Relaxed surfaces of Sr5O4 (P4/nmm)

Miller indices refer to the conventional cell with roughly a = 3.7 Å, c = 26.8 Å. A slab's termination, or an adsorbate's site, needn't be the most stable one. Unless it was free, the lattice is the bulk crystal's, which may come from another functional.

A (001) slab with SrO2 beyond the crystal's formula (O30Sr36), relaxed in r2SCAN+rVV10:
66
Lattice="3.6713 0 0 0 7.3426 0 0 0 60.0112" pbc="T T F"
Sr 0.918 0.773 7.635
Sr 0.918 4.733 7.635
O 2.753 6.424 7.831
O 0.918 0.91 10.236
O 0.918 4.596 10.236
Sr 2.753 2.753 10.307
Sr 2.753 6.424 10.305
Sr 0.918 0.912 12.843
O 2.753 2.753 12.826
Sr 0.918 4.593 12.843
O 2.753 6.424 12.857
O 0.918 0.919 15.391
Sr 2.753 2.752 15.398
O 0.918 4.586 15.391
Sr 2.753 6.424 15.402
Sr 0.918 0.917 17.953
O 2.753 2.752 17.953
Sr 0.918 4.588 17.953
O 2.753 6.424 17.957
O 0.918 0.917 20.515
Sr 2.753 2.752 20.506
O 0.918 4.587 20.515
Sr 2.753 6.424 20.506
Sr 0.918 0.917 23.064
O 2.753 2.752 23.073
Sr 0.918 4.588 23.064
O 2.753 6.424 23.074
O 0.918 0.917 25.645
Sr 2.753 2.752 25.594
O 0.918 4.588 25.645
Sr 2.753 6.424 25.594
Sr 0.918 0.917 28.373
Sr 0.918 4.589 28.373
Sr 2.753 2.754 31.638
Sr 2.753 6.425 31.638
Sr 0.918 0.919 34.417
O 2.753 2.755 34.366
Sr 0.918 4.59 34.417
O 2.753 6.426 34.366
O 0.918 0.919 36.938
Sr 2.753 2.755 36.947
O 0.918 4.59 36.938
Sr 2.753 6.426 36.947
Sr 0.918 0.919 39.505
O 2.753 2.755 39.497
Sr 0.918 4.59 39.506
O 2.753 6.426 39.497
O 0.918 0.919 42.054
Sr 2.753 2.755 42.059
O 0.918 4.59 42.058
Sr 2.753 6.426 42.059
Sr 0.918 0.919 44.609
O 2.753 2.757 44.62
Sr 0.918 4.59 44.613
O 2.753 6.424 44.62
O 0.918 0.919 47.154
Sr 2.753 2.75 47.168
O 0.918 4.59 47.185
Sr 2.753 6.43 47.168
Sr 0.918 0.919 49.706
Sr 0.918 4.59 49.704
O 2.753 2.747 49.775
O 2.753 6.433 49.775
O 0.918 0.918 52.18
Sr 2.753 2.61 52.376
Sr 2.753 6.569 52.376

A (001) slab with Sr3O4 beyond the crystal's formula (O16Sr18), relaxed in r2SCAN+rVV10:
34
Lattice="3.6713 0 0 0 3.6713 0 0 0 60.0112" pbc="T T F"
Sr 0.918 0.918 7.726
O 2.753 2.753 7.834
O 0.918 0.918 10.275
Sr 2.753 2.753 10.271
Sr 0.918 0.918 12.824
O 2.753 2.753 12.872
O 0.918 0.918 15.422
Sr 2.753 2.753 15.388
Sr 0.918 0.918 17.946
O 2.753 2.753 17.985
O 0.918 0.918 20.545
Sr 2.753 2.753 20.504
Sr 0.918 0.918 23.067
O 2.753 2.753 23.098
Sr 2.753 2.753 25.598
O 0.918 0.918 25.676
Sr 0.918 0.918 28.37
Sr 2.753 2.753 31.641
O 2.753 2.753 34.335
Sr 0.918 0.918 34.413
O 0.918 0.918 36.913
Sr 2.753 2.753 36.944
Sr 0.918 0.918 39.507
O 2.753 2.753 39.466
O 0.918 0.918 42.027
Sr 2.753 2.753 42.066
Sr 0.918 0.918 44.624
O 2.753 2.753 44.589
O 0.918 0.918 47.139
Sr 2.753 2.753 47.187
Sr 0.918 0.918 49.74
O 2.753 2.753 49.736
O 0.918 0.918 52.177
Sr 2.753 2.753 52.285

A (001) slab with Sr2O2 beyond the crystal's formula (O26Sr32), relaxed in r2SCAN+rVV10:
58
Lattice="3.6713 0 0 0 7.3426 0 0 0 54.8621" pbc="T T F"
Sr 2.753 2.895 7.618
Sr 2.753 6.278 7.618
O 0.918 4.586 7.812
O 2.753 2.758 10.217
O 2.753 6.415 10.217
Sr 0.918 0.915 10.289
Sr 0.918 4.587 10.287
O 0.918 0.915 12.808
Sr 2.753 2.756 12.825
O 0.918 4.587 12.838
Sr 2.753 6.418 12.825
Sr 0.918 0.916 15.38
O 2.753 2.749 15.373
Sr 0.918 4.587 15.383
O 2.753 6.425 15.373
O 0.918 0.916 17.936
Sr 2.753 2.751 17.933
O 0.918 4.587 17.94
Sr 2.753 6.423 17.933
Sr 0.918 0.916 20.49
O 2.753 2.751 20.496
Sr 0.918 4.588 20.49
O 2.753 6.424 20.496
Sr 2.753 2.752 23.02
Sr 2.753 6.424 23.02
O 0.918 0.916 23.068
O 0.918 4.588 23.069
Sr 0.918 0.917 25.8
Sr 0.918 4.588 25.8
Sr 2.753 2.754 29.062
Sr 2.753 6.426 29.062
Sr 0.918 0.919 31.842
O 2.753 2.755 31.793
Sr 0.918 4.591 31.842
O 2.753 6.426 31.794
O 0.918 0.919 34.366
Sr 2.753 2.755 34.372
O 0.918 4.591 34.366
Sr 2.753 6.426 34.372
Sr 0.918 0.919 36.929
O 2.753 2.755 36.922
Sr 0.918 4.591 36.929
O 2.753 6.427 36.926
O 0.918 0.918 39.489
Sr 2.753 2.756 39.479
O 0.918 4.594 39.489
Sr 2.753 6.427 39.482
Sr 0.918 0.925 42.037
O 2.753 2.756 42.024
Sr 0.918 4.587 42.037
O 2.753 6.427 42.054
O 0.918 0.928 44.645
Sr 2.753 2.756 44.575
O 0.918 4.585 44.645
Sr 2.753 6.427 44.573
O 2.753 2.756 47.05
Sr 0.918 1.065 47.244
Sr 0.918 4.448 47.244
